Relaxed structures from a DFT study of one CO2 molecule in organosilicate glass (SiCOH) with one methyl group to each Si (modelled as Si22C22O33H66)

They can include metastable forms, forms that only their symmetry keeps from distorting, and reference structures, such as a clean host or a free molecule. Many lattices were held, and may come from another functional. Learned potentials proposed many of the starting structures, and made any amorphous part.

A cell of the film with one added CO2 (23 C, 66 H, 35 O and 22 Si atoms), relaxed in r2SCAN+rVV10:
146
Lattice="11.8319 -0.1017 0.5703 -0.1065 12.2159 -0.0664 0.5727 -0.072 11.2829" pbc="T T T"
H 1.661 7.787 0.344
H 7.845 3.629 0.372
Si 1.754 0.909 0.469
H 2.639 6.321 0.567
H 11.369 1.78 0.749
O 5.208 1.948 0.743
H 4.757 6.473 0.736
O 1.112 11.618 0.717
O 11.652 5.159 0.872
C 5.424 5.625 0.912
H 4.823 4.71 0.966
C 1.931 6.999 1.053
Si 7.294 11.285 1.211
O 7.181 9.699 1.517
H 9.741 11.42 1.471
H 9.091 0.807 1.64
Si 0.454 6.045 1.583
H 3.225 9.683 1.696
Si 8.119 8.408 1.768
O 2.126 1.655 1.87
H 2.443 7.454 1.904
O 5.993 11.988 1.907
C 8.876 11.971 1.853
Si 1.023 10.707 2.068
Si 5.666 1.321 2.167
H 9.935 3.127 2.286
O 11.82 9.39 2.336
O 7.185 7.279 2.406
Si 6.38 5.876 2.458
C 2.708 10.132 2.549
O 6.928 2.126 2.736
O 7.48 4.704 2.656
O 0.877 4.924 2.683
O 11.136 6.891 2.806
O 9.292 8.788 2.817
H 3.327 10.969 2.895
H 8.902 11.908 2.946
O 4.417 1.385 3.203
Si 10.826 8.433 3.216
Si 2.88 1.902 3.273
C 9.595 3.006 3.321
O 0.354 11.61 3.255
H 2.685 9.395 3.36
Si 7.78 3.32 3.463
O 2.894 3.479 3.609
H 9.883 2.009 3.664
O 5.426 5.882 3.773
H 10.143 3.748 3.915
Si 1.877 4.711 3.94
O 2.798 6.042 4.133
H 6.282 10.35 4.119
O 2.119 1.109 4.455
H 7.135 8.89 4.637
Si 0.951 0.007 4.745
H 0.298 8.845 4.702
Si 4.262 6.356 4.792
O 4.334 7.965 4.977
C 11.068 8.669 5.023
C 6.55 9.744 4.99
C 7.19 3.444 5.211
H 6.098 3.525 5.232
H 10.584 9.585 5.378
C 0.896 4.356 5.454
H 10.652 7.826 5.582
H 7.178 10.352 5.648
O 1.451 11.024 5.575
O 6.109 0.43 5.734
H 10.911 1.491 5.656
H 7.599 4.322 5.717
H 7.486 2.556 5.776
H 12.017 3.443 5.839
H 0.324 5.238 5.766
Si 5.041 9.149 5.847
C 5.18 1.03 6.105
O 3.951 10.343 6.051
C 11.359 0.652 6.196
H 1.922 8.031 6.221
H 1.537 4.052 6.288
H 4.205 4.399 6.289
H 10.577 -0.098 6.353
C 4.406 5.47 6.405
H 9.069 6.306 6.354
H 7.313 6.535 6.373
H 8.385 7.935 6.357
O 4.267 1.653 6.488
Si 2.442 10.398 6.707
C 8.259 6.924 6.757
H 5.395 5.576 6.86
H 9.931 4.131 7.065
H 3.677 5.872 7.115
C 1.853 8.681 7.1
H 11.673 1.011 7.182
H 8.063 0.233 7.347
O 5.374 8.507 7.312
H 0.811 8.68 7.437
H 8.777 2.857 7.479
C 9.651 3.406 7.836
H 10.478 2.696 7.931
H 2.458 8.232 7.896
H 2.641 0.34 7.961
H 1.521 5.831 8.028
H 9.03 11.299 8.093
C 2.483 11.502 8.189
C 8.477 -0.054 8.317
Si 8.299 6.967 8.601
H 9.093 0.769 8.689
H 4.223 2.94 8.76
Si 5.828 8.805 8.843
H 3.361 11.304 8.812
H 1.599 11.368 8.821
H 1.867 4.322 8.887
O 6.339 10.342 8.924
C 1.668 5.39 9.018
O 9.665 7.736 9.051
O 8.277 5.47 9.245
O 7.027 7.773 9.205
H 11.444 10.065 9.377
H 5.619 3.712 9.533
Si 9.327 4.224 9.461
H 2.559 5.847 9.458
Si 7.064 11.688 9.452
O 6.037 0.633 9.67
C 4.708 3.133 9.722
H 0.802 1.34 9.895
H 3.639 9.246 9.916
O 10.745 4.811 9.999
H 4.064 7.523 9.95
C 4.464 8.537 10.041
H 4.039 3.762 10.32
C 10.948 9.905 10.341
H 7.755 2.549 10.36
Si 10.403 8.153 10.443
H 10.101 10.595 10.393
Si 5.066 1.554 10.593
Si 12.004 5.592 10.618
O 11.706 7.198 10.643
H 1.339 2.826 10.714
C 8.659 3.051 10.715
O 3.699 0.718 10.884
C 1.03 1.788 10.867
H 9.404 2.274 10.929
O 7.77 11.433 10.889
H 4.851 8.648 11.06
H 11.66 10.156 11.134
H 6.667 5.475 11.332
O 9.354 7.853 11.656

A cell of the film with one added CO2 (23 C, 66 H, 35 O and 22 Si atoms), relaxed in r2SCAN+rVV10:
146
Lattice="11.8319 -0.1017 0.5703 -0.1065 12.2159 -0.0664 0.5727 -0.072 11.2829" pbc="T T T"
H 1.673 7.846 0.349
Si 1.727 1.027 0.547
H 2.644 6.369 0.503
O 5.182 1.997 0.744
O 1.226 11.687 0.774
H 4.742 6.374 0.899
H 11.228 1.625 0.986
O 11.635 5.231 0.984
C 5.475 5.573 1.028
C 1.975 7.052 1.037
H 4.94 4.622 1.109
Si 7.341 11.32 1.113
H 9.789 11.488 1.34
O 7.24 9.724 1.389
H 9.105 0.847 1.629
Si 0.522 6.11 1.652
Si 8.172 8.428 1.657
H 3.336 9.726 1.728
O 0.084 9.559 1.799
O 6.045 12.023 1.826
C 8.921 11.993 1.772
H 2.541 7.493 1.861
O 2.173 1.719 1.954
Si 5.717 1.352 2.127
Si 1.132 10.761 2.112
H 10.022 3.162 2.406
O 7.261 7.313 2.357
Si 6.493 5.897 2.52
O 6.999 2.168 2.634
C 2.81 10.161 2.585
O 1.004 4.968 2.705
O 9.374 8.832 2.66
O 7.603 4.741 2.755
H 8.967 11.857 2.858
O 11.263 6.973 2.952
H 3.427 10.99 2.954
O 4.508 1.404 3.206
Si 10.868 8.529 3.216
Si 2.981 1.929 3.332
O 0.484 11.646 3.324
C 9.639 2.969 3.415
H 2.774 9.406 3.379
Si 7.822 3.3 3.491
H 9.903 1.945 3.695
O 2.993 3.501 3.704
H 5.93 10.464 3.844
O 5.585 5.944 3.866
Si 1.994 4.767 3.972
H 10.167 3.659 4.085
O 2.941 6.085 4.117
O 2.267 1.113 4.534
H 7.199 9.47 4.572
Si 1.039 0.067 4.817
Si 4.376 6.426 4.822
C 6.357 10.135 4.796
O 4.435 8.037 4.967
C 10.917 8.903 5.016
H 6.025 3.398 5.144
C 7.112 3.284 5.2
H 10.346 9.811 5.238
H 0.273 3.68 5.326
H 6.742 11.019 5.315
H 11.939 9.067 5.362
C 0.992 4.489 5.487
H 11.04 1.622 5.609
H 10.494 8.082 5.599
H 7.313 2.326 5.693
H 0.428 5.394 5.744
O 1.46 11.119 5.736
H 7.509 4.086 5.829
Si 5.087 9.275 5.8
H 1.807 8.023 5.89
C 11.448 0.793 6.192
O 3.891 10.29 6.207
H 1.609 4.212 6.345
H 4.326 4.483 6.322
H 9.152 6.252 6.301
H 8.344 7.828 6.254
H 10.638 0.078 6.373
H 7.388 6.355 6.353
C 4.462 5.563 6.454
O 4.677 1.237 6.567
C 8.31 6.829 6.699
Si 2.364 10.267 6.792
C 1.725 8.524 6.861
C 3.636 1.578 6.969
H 5.414 5.716 6.969
H 3.664 5.919 7.114
H 7.516 0.095 7.217
H 11.77 1.183 7.162
H 10.123 4.162 7.153
H 0.676 8.484 7.178
O 5.722 8.65 7.164
O 2.606 1.94 7.393
H 8.897 2.919 7.439
H 2.305 7.942 7.586
H 8.61 11.156 7.768
C 9.759 3.43 7.881
H 10.551 2.69 8.023
C 8 12.03 8.028
H 1.5 5.629 8.104
H 8.786 0.64 8.325
Si 8.388 6.94 8.539
C 2.36 11.088 8.459
H 1.602 11.874 8.529
H 3.333 11.541 8.678
H 4.402 3.227 8.762
Si 5.884 8.733 8.777
O 9.798 7.648 8.953
H 1.793 4.161 9.051
C 1.64 5.243 9.118
O 7.189 7.846 9.149
O 8.291 5.464 9.229
O 6.087 10.278 9.222
H 11.513 10.054 9.325
H 2.157 10.379 9.267
Si 9.334 4.22 9.497
H 2.55 5.694 9.524
H 4.342 6.973 9.481
H 3.506 8.543 9.46
Si 6.901 11.657 9.456
H 5.866 3.771 9.595
O 5.92 0.636 9.704
C 4.888 3.298 9.737
C 4.451 8.043 9.689
H 0.676 1.512 10.078
H 7.795 2.437 10.239
O 10.697 4.818 10.151
H 10.087 10.546 10.244
H 4.283 3.977 10.349
C 10.962 9.887 10.257
Si 10.463 8.123 10.366
Si 5.038 1.671 10.587
O 11.775 7.196 10.638
C 8.618 3.004 10.681
Si 12.001 5.576 10.704
O 3.578 0.997 10.827
H 4.63 8.154 10.763
O 7.812 11.526 10.796
H 9.397 2.283 10.959
C 0.868 1.843 11.105
H 1.038 2.923 11.102
H 11.613 10.179 11.087
H 6.671 5.473 11.41
O 9.369 7.829 11.543
H 8.257 3.476 11.599

A cell of the film with one added CO2 (23 C, 66 H, 35 O and 22 Si atoms), relaxed in r2SCAN+rVV10:
146
Lattice="11.8319 -0.1017 0.5703 -0.1065 12.2159 -0.0664 0.5727 -0.072 11.2829" pbc="T T T"
Si 1.638 0.932 0.341
H 1.634 7.582 0.445
O 5.087 1.838 0.583
H 8.072 3.703 0.644
O 1.244 11.609 0.719
H 4.721 6.272 0.78
H 11.135 1.505 0.857
H 2.554 6.125 0.886
C 5.354 5.435 1.089
Si 7.235 11.243 1.09
O 11.439 5.161 1.152
H 4.715 4.565 1.272
C 1.846 6.875 1.253
O 7.099 9.638 1.298
H 9.682 11.434 1.335
Si 8.06 8.36 1.57
H 8.966 0.761 1.717
O 2.042 1.813 1.651
H 3.278 9.534 1.661
Si 0.311 6.044 1.837
O 0.018 9.518 1.753
O 5.94 11.947 1.811
C 8.804 11.895 1.796
Si 5.562 1.274 2.021
Si 1.124 10.675 2.049
H 2.333 7.413 2.068
O 7.2 7.214 2.286
O 9.267 8.842 2.527
C 2.791 10.038 2.502
O 6.78 2.156 2.577
H 9.801 3.084 2.586
Si 6.314 5.889 2.588
H 3.438 10.876 2.792
H 8.851 11.694 2.872
O 4.285 1.355 3.022
O 7.337 4.709 3.02
O 0.671 4.962 3.003
O 11.084 7.001 3.042
Si 2.81 2.034 3.051
Si 10.729 8.578 3.174
O 0.509 11.564 3.275
O 2.938 3.621 3.351
H 2.757 9.35 3.354
C 9.368 2.873 3.571
Si 7.549 3.197 3.588
H 6.173 9.903 3.73
H 9.611 1.84 3.837
O 5.347 6.188 3.859
Si 1.889 4.683 4.041
O 1.97 1.384 4.262
H 9.871 3.539 4.283
O 2.712 6.072 4.274
H 7.106 8.595 4.463
Si 1.069 0.101 4.704
C 6.547 9.509 4.681
Si 4.159 6.482 4.916
C 10.644 9.144 4.926
H 10.2 10.144 4.947
H 7.242 10.243 5.104
H 5.692 3.124 5.183
O 4.112 8.081 5.205
C 6.777 3.003 5.261
H 11.629 9.212 5.401
H 0.362 3.39 5.458
H 10.011 8.474 5.513
C 1.269 3.976 5.631
O 1.874 11.337 5.553
H 10.78 1.219 5.706
H 6.966 2.002 5.667
H 4.087 1.366 5.825
Si 5.143 9.191 5.819
H 7.152 3.74 5.979
H 2.017 3.305 6.06
O 4.345 10.57 6.063
C 11.442 0.541 6.252
H 4.317 4.453 6.32
H 9.026 5.992 6.324
H 8.179 7.545 6.259
H 1.033 4.738 6.374
O 11.41 6.472 6.352
C 0.267 7.247 6.442
C 4.373 5.534 6.487
H 7.266 6.062 6.484
H 10.751 11.893 6.517
Si 3.105 11.455 6.638
C 8.199 6.567 6.749
C 3.812 0.986 6.813
H 5.32 5.746 6.99
H 11.79 1.065 7.149
O 0.977 7.907 7.095
H 7.217 11.692 7.053
H 3.052 1.649 7.243
H 3.571 5.804 7.181
O 5.686 8.612 7.238
H 10.028 3.757 7.273
H 4.698 1.025 7.453
H 8.625 2.751 7.676
H 8.486 10.71 7.808
C 7.854 11.596 7.94
H 8.612 0.258 8.053
C 9.581 3.13 8.054
H 10.243 2.273 8.212
H 2.157 9.775 8.167
C 2.532 10.798 8.266
H 1.779 5.658 8.468
H 4.378 3.11 8.603
Si 8.36 6.773 8.573
H 1.72 11.413 8.668
O 9.776 7.528 8.908
Si 5.82 8.545 8.853
H 3.34 10.81 9.005
O 7.152 7.674 9.173
H 5.935 3.523 9.337
H 1.868 4.09 9.278
O 8.341 5.335 9.341
H 3.418 8.112 9.268
H 11.552 9.895 9.312
C 1.743 5.164 9.444
O 5.982 10.05 9.447
C 4.924 3.154 9.547
H 4.415 6.658 9.485
Si 6.813 11.444 9.451
O 5.853 0.454 9.569
Si 9.35 4.073 9.63
C 4.375 7.74 9.648
H 2.599 5.524 10.018
O 10.809 4.637 10.097
H 4.437 3.897 10.188
C 10.957 9.761 10.222
H 10.099 10.441 10.171
Si 10.415 8.011 10.338
Si 4.972 1.529 10.408
H 0.832 2.578 10.515
H 12.22 0.84 10.553
O 3.478 0.908 10.602
O 11.69 7.062 10.693
H 4.398 7.918 10.727
C 0.696 1.545 10.844
H 7.695 2.641 10.817
Si 11.977 5.46 10.841
O 7.753 11.504 10.778
C 8.693 3.043 11.004
H 11.584 10.043 11.075
H 9.366 2.195 11.18
H 6.599 5.133 11.538
O 9.258 7.753 11.461

A cell of the film with one added CO2 (23 C, 66 H, 35 O and 22 Si atoms), relaxed in r2SCAN+rVV10:
146
Lattice="11.8319 -0.1017 0.5703 -0.1065 12.2159 -0.0664 0.5727 -0.072 11.2829" pbc="T T T"
H 5.918 5.176 0.308
H 1.571 7.793 0.376
Si 1.59 0.963 0.502
H 2.554 6.335 0.637
O 5.085 1.797 0.692
H 8.118 3.926 0.743
O 1.032 11.665 0.825
H 4.694 6.291 0.924
H 11.135 1.689 0.969
O 11.513 5.213 1.045
C 1.855 7.033 1.109
Si 7.271 11.202 1.106
C 5.314 5.428 1.187
O 7.134 9.593 1.283
H 9.723 11.4 1.296
H 4.655 4.583 1.413
H 3.282 9.77 1.362
Si 8.114 8.315 1.484
H 9.005 0.716 1.718
Si 0.398 6.093 1.721
C 8.854 11.848 1.786
O 2.066 1.738 1.854
H 2.376 7.519 1.938
O 0.058 9.483 1.915
O 5.989 11.898 1.86
Si 5.604 1.217 2.109
Si 1.127 10.681 2.127
O 7.303 7.143 2.214
C 2.887 10.161 2.305
O 9.352 8.784 2.397
H 9.849 3.154 2.484
O 6.835 2.097 2.638
Si 6.389 5.867 2.611
H 3.496 11.035 2.567
O 0.896 4.966 2.787
H 8.932 11.635 2.858
O 7.378 4.66 3.039
O 11.139 6.936 3.048
H 3.038 9.414 3.088
O 4.354 1.28 3.152
Si 2.877 1.954 3.228
Si 10.723 8.503 3.212
O 0.608 11.493 3.443
C 9.471 2.877 3.475
O 3.017 3.538 3.522
Si 7.646 3.153 3.595
H 5.887 9.928 3.598
H 9.759 1.841 3.676
O 5.524 6.255 3.928
Si 1.968 4.713 3.974
H 9.987 3.523 4.197
O 2.878 6.044 4.199
H 7.03 8.797 4.33
O 2.062 1.314 4.462
O 1.352 8.491 4.53
C 6.378 9.652 4.535
H 7.001 10.497 4.85
Si 1.062 0.089 4.861
Si 4.279 6.438 4.937
C 10.373 8.963 4.974
H 9.343 9.321 5.057
C 6.986 2.928 5.312
H 5.893 3.002 5.307
H 0.353 3.445 5.307
O 4.159 8.018 5.303
H 11.034 9.757 5.323
C 1.052 4.261 5.51
H 10.788 1.288 5.568
H 10.484 8.109 5.648
C 1.43 8.168 5.647
H 7.244 1.932 5.692
Si 5.127 9.234 5.808
H 4.159 1.245 5.947
H 0.473 5.115 5.883
O 1.723 11.352 5.862
H 7.378 3.669 6.014
H 8.218 7.466 6.148
O 4.197 10.511 6.119
C 11.359 0.619 6.217
H 4.417 4.348 6.24
H 1.725 3.934 6.309
H 9.143 5.963 6.273
H 7.378 5.934 6.364
H 10.599 12.006 6.444
C 4.454 5.419 6.465
C 8.266 6.499 6.656
O 1.475 7.831 6.767
Si 3.056 11.433 6.825
C 3.832 0.941 6.945
H 5.387 5.615 7.002
H 11.617 1.172 7.125
H 3.63 5.645 7.149
H 7.074 11.703 7.099
O 5.861 8.751 7.173
H 3.09 1.666 7.299
H 9.991 3.419 7.373
H 4.698 0.977 7.612
H 8.371 10.705 7.776
H 8.53 2.566 7.895
C 7.75 11.591 7.954
H 8.512 0.25 8.054
C 9.511 2.925 8.225
H 1.662 5.599 8.26
H 2.148 9.76 8.384
H 10.115 2.051 8.489
Si 8.388 6.727 8.483
C 2.582 10.76 8.478
H 4.326 3.047 8.726
O 9.794 7.493 8.807
Si 5.874 8.528 8.783
H 3.461 7.951 8.91
H 1.831 11.401 8.952
O 7.178 7.621 9.089
H 1.859 4.093 9.172
H 11.509 9.925 9.187
H 3.438 10.709 9.16
C 1.722 5.175 9.267
O 8.346 5.293 9.253
H 4.516 6.58 9.301
H 5.888 3.458 9.448
C 4.385 7.66 9.417
O 6.003 9.974 9.519
Si 6.778 11.403 9.508
O 5.779 0.374 9.689
C 4.878 3.091 9.668
Si 9.333 4.056 9.677
H 2.606 5.594 9.752
O 10.803 4.65 10.056
C 10.932 9.772 10.105
H 10.064 10.44 10.075
Si 10.421 8.011 10.223
H 4.396 3.836 10.31
Si 4.934 1.47 10.538
H 4.262 7.87 10.484
H 12.291 1.19 10.634
O 11.715 7.093 10.59
Si 12.001 5.49 10.731
O 3.443 0.86 10.778
H 0.969 2.812 10.835
O 7.763 11.49 10.8
C 0.742 1.758 11.014
H 7.644 2.834 11.036
H 11.567 10.059 10.951
C 8.67 3.19 11.156
O 9.26 7.743 11.343
H 9.298 2.32 11.385

A cell of the film with one added CO2 (23 C, 66 H, 35 O and 22 Si atoms), relaxed in r2SCAN+rVV10:
146
Lattice="11.8319 -0.1017 0.5703 -0.1065 12.2159 -0.0664 0.5727 -0.072 11.2829" pbc="T T T"
H 1.691 7.455 0.084
H 2.623 5.965 0.338
H 7.028 3.592 0.412
O 8.806 7.768 0.395
Si 1.767 0.943 0.512
H 8.671 2.981 0.609
O 5.248 1.848 0.746
H 3.375 9.408 0.746
O 11.54 4.909 0.798
C 1.945 6.681 0.811
H 8.329 4.684 0.929
H 4.89 6.856 0.9
H 11.445 1.977 0.985
O 1.284 11.67 0.973
H 4.806 5.094 1.068
C 5.484 5.954 1.085
Si 7.362 11.225 1.222
Si 0.444 5.837 1.435
H 9.814 11.509 1.427
H 9.067 0.851 1.609
H 2.485 7.146 1.639
O 7.341 9.639 1.583
O 2.181 1.883 1.774
Si 8.311 8.359 1.822
O 0.345 9.367 1.797
C 3.228 9.772 1.768
C 8.921 12.008 1.814
H 3.959 10.571 1.939
Si 1.539 10.449 2.024
O 6.076 11.944 1.95
Si 5.684 1.265 2.19
H 3.458 8.964 2.47
O 0.87 4.798 2.61
O 11.217 6.806 2.618
O 7.517 7.209 2.623
H 9.671 3.646 2.676
Si 6.297 6.133 2.724
O 9.584 8.847 2.703
O 6.889 2.142 2.786
H 8.949 11.942 2.908
Si 11.073 8.339 3.139
O 4.386 1.334 3.17
Si 2.908 2.008 3.209
O 6.868 4.745 3.317
O 1.417 11.002 3.548
O 3.005 3.576 3.603
H 5.626 9.863 3.584
C 9.316 3.364 3.672
Si 7.471 3.309 3.785
O 5.226 6.709 3.796
H 9.76 2.397 3.929
Si 1.857 4.717 3.897
H 10.898 0.415 4.132
O 2.646 6.134 4.101
O 2.022 1.273 4.336
H 9.711 4.107 4.375
H 6.804 8.937 4.516
H 0.528 8.331 4.646
C 6.064 9.74 4.577
Si 1.041 12.158 4.617
H 6.584 10.672 4.825
Si 4.009 6.632 4.859
C 11.308 8.406 4.963
C 11.182 0.242 5.175
C 0.854 4.295 5.376
O 3.778 8.154 5.388
H 11.025 9.373 5.39
H 5.827 2.694 5.519
C 6.904 2.888 5.499
H 10.705 7.636 5.452
H 10.45 11.648 5.498
H 10.942 1.152 5.736
H 12.028 3.346 5.727
H 7.404 1.974 5.844
Si 4.792 9.361 5.842
H 4.521 4.465 5.9
O 3.896 10.672 6.127
O 1.445 11.679 6.111
H 3.742 1.546 6.221
H 7.123 3.681 6.222
H 1.475 4.013 6.229
H 12.058 5.042 6.242
H 8.42 7.7 6.226
C 4.384 5.49 6.259
H 7.423 6.248 6.329
H 9.184 6.107 6.384
C 8.336 6.721 6.708
H 5.295 5.787 6.789
H 3.567 5.485 6.987
Si 2.849 11.588 6.973
C 3.685 1.061 7.2
O 5.559 8.902 7.203
H 7.126 11.321 7.169
H 4.696 1 7.615
O 0.459 2.031 7.601
H 9.378 2.862 7.727
H 3.078 1.694 7.856
H 8.53 0.039 8.002
H 1.519 5.621 7.995
H 8.462 10.487 7.982
C 7.803 11.362 8.03
C 11.671 0.962 8.384
H 2.028 9.791 8.425
H 7.821 2.519 8.504
Si 8.308 6.886 8.545
O 11.034 0.01 8.61
C 2.441 10.792 8.588
C 8.882 2.714 8.694
H 4.647 3.104 8.73
H 1.768 4.047 8.761
Si 5.694 8.625 8.795
C 1.623 5.113 8.959
O 7.03 7.745 9.041
O 9.648 7.661 9.044
H 4.327 6.65 9.05
H 1.693 11.368 9.142
H 9.294 1.816 9.166
H 3.298 8.091 9.16
H 3.325 10.712 9.229
O 8.233 5.423 9.256
H 2.517 5.504 9.448
C 4.269 7.673 9.435
H 11.593 9.889 9.521
O 5.839 10.044 9.59
Si 6.814 11.353 9.581
O 5.996 0.477 9.718
C 4.959 3.161 9.775
H 5.91 3.703 9.817
Si 9.115 4.163 9.819
O 10.703 4.563 9.817
H 1.122 2.364 10.248
H 4.22 3.766 10.315
Si 10.418 7.979 10.444
C 11.034 9.701 10.441
Si 11.941 5.329 10.523
H 4.321 7.614 10.522
H 10.202 10.412 10.461
Si 5.1 1.513 10.589
O 11.665 6.938 10.566
O 3.642 0.814 10.815
O 7.777 11.325 10.894
H 12.146 0.682 10.996
C 0.862 1.571 10.954
H 11.696 9.899 11.292
H 6.77 5.783 11.545
C 8.654 3.77 11.556

A cell of the film with one added CO2 (23 C, 66 H, 35 O and 22 Si atoms), relaxed in r2SCAN+rVV10:
146
Lattice="11.8319 -0.1017 0.5703 -0.1065 12.2159 -0.0664 0.5727 -0.072 11.2829" pbc="T T T"
H 1.842 7.539 0.098
H 2.761 6.037 0.345
H 7.176 3.728 0.433
O 8.781 7.862 0.423
H 3.366 9.487 0.541
Si 1.846 1.013 0.702
O 5.423 2.052 0.738
H 8.823 3.135 0.658
O 11.665 5.019 0.761
C 2.084 6.755 0.82
H 5.058 6.972 0.788
H 8.472 4.849 0.908
H 5.023 5.203 0.916
C 5.668 6.085 0.997
O 1.234 11.733 1.025
H 11.727 2.374 1.084
Si 7.482 11.349 1.245
H 9.232 0.958 1.449
Si 0.58 5.894 1.423
H 9.936 11.599 1.518
C 3.327 9.884 1.559
H 4.039 10.718 1.609
H 2.622 7.208 1.656
O 7.454 9.787 1.702
O 0.481 9.378 1.823
C 9.148 -0.052 1.861
Si 8.38 8.466 1.874
O 6.199 12.115 1.921
Si 1.65 10.493 2.002
O 2.194 1.813 2.076
Si 5.852 1.446 2.182
H 3.685 9.112 2.248
O 1.025 4.806 2.548
H 9.771 3.934 2.677
Si 6.36 6.254 2.695
O 11.349 6.831 2.656
O 7.573 7.345 2.702
O 9.713 8.89 2.693
O 7.085 2.289 2.772
H 9.134 0.041 2.952
Si 11.188 8.371 3.15
O 4.59 1.521 3.198
O 6.887 4.87 3.34
Si 3.063 2.013 3.421
O 1.665 10.999 3.551
C 9.433 3.641 3.674
O 5.199 6.823 3.672
Si 7.595 3.474 3.788
O 3.022 3.584 3.81
H 4.966 10.687 3.793
H 11.424 0.901 3.894
H 9.929 2.701 3.938
Si 1.88 4.754 3.933
H 6.308 9.571 4.054
O 2.674 6.165 4.152
H 9.784 4.41 4.373
O 2.406 1.147 4.618
H 0.623 8.368 4.641
C 5.637 10.278 4.551
Si 1.217 12.14 4.623
Si 4.075 6.68 4.824
H 10.62 11.838 4.835
C 11.457 0.439 4.886
H 6.239 11.108 4.936
C 11.408 8.475 4.968
C 0.733 4.439 5.333
O 3.835 8.181 5.393
H 11.167 9.464 5.37
H 6.014 2.699 5.527
C 7.073 2.977 5.497
H 10.786 7.741 5.487
H 11.133 1.187 5.618
H 11.938 3.462 5.702
H 7.647 2.094 5.806
H 4.847 4.559 5.787
Si 4.699 9.476 5.901
H 11.904 5.2 6.051
O 1.226 11.521 6.116
H 7.246 3.76 6.242
C 4.571 5.538 6.184
H 8.511 7.761 6.195
H 1.269 4.254 6.266
H 7.613 6.247 6.271
H 9.376 6.221 6.395
O 3.623 10.497 6.547
H 1.71 8.25 6.618
C 8.477 6.78 6.68
H 5.422 5.932 6.751
H 3.745 5.391 6.889
O 5.745 9.015 7.071
Si 2.116 10.617 7.163
H 7.273 11.494 7.188
C 1.305 8.955 7.349
O 0.861 2.079 7.564
H 9.471 2.87 7.765
H 12.056 8.918 7.757
H 1.607 5.862 7.975
H 8.585 10.615 7.988
H 8.677 0.167 8.076
C 7.936 11.497 8.059
H 1.464 8.533 8.346
C 11.947 1.136 8.45
H 7.908 2.59 8.549
Si 8.354 6.939 8.512
H 3.783 7.284 8.453
H 2.77 0.341 8.615
H 4.38 2.803 8.715
C 8.973 2.761 8.737
H 1.863 4.263 8.691
Si 5.763 8.7 8.672
C 2.317 11.537 8.749
O 11.188 0.309 8.776
C 1.712 5.322 8.923
O 6.964 7.648 8.94
O 9.597 7.834 9.074
H 9.364 1.866 9.228
O 8.372 5.483 9.228
C 4.185 7.949 9.222
H 2.605 5.697 9.425
H 3.097 11.062 9.356
H 1.414 11.585 9.361
H 5.773 3.611 9.456
H 3.425 8.701 9.45
O 6.019 10.057 9.533
Si 6.931 11.405 9.597
C 4.855 3.053 9.67
H 11.595 10.042 9.653
O 6.051 0.475 9.814
Si 9.243 4.232 9.818
O 10.838 4.613 9.78
H 4.355 7.357 10.125
H 4.181 3.728 10.211
H 1.454 2.511 10.342
Si 12.021 5.454 10.497
Si 10.391 8.091 10.474
C 11.019 9.81 10.548
O 11.629 7.037 10.569
H 10.191 10.524 10.587
Si 5.183 1.542 10.67
O 7.895 11.348 10.91
O 3.796 0.828 11.13
C 1.067 1.816 11.094
H 12.237 0.996 11.17
H 11.666 9.961 11.42
H 7.007 5.952 11.504
C 8.801 3.906 11.571
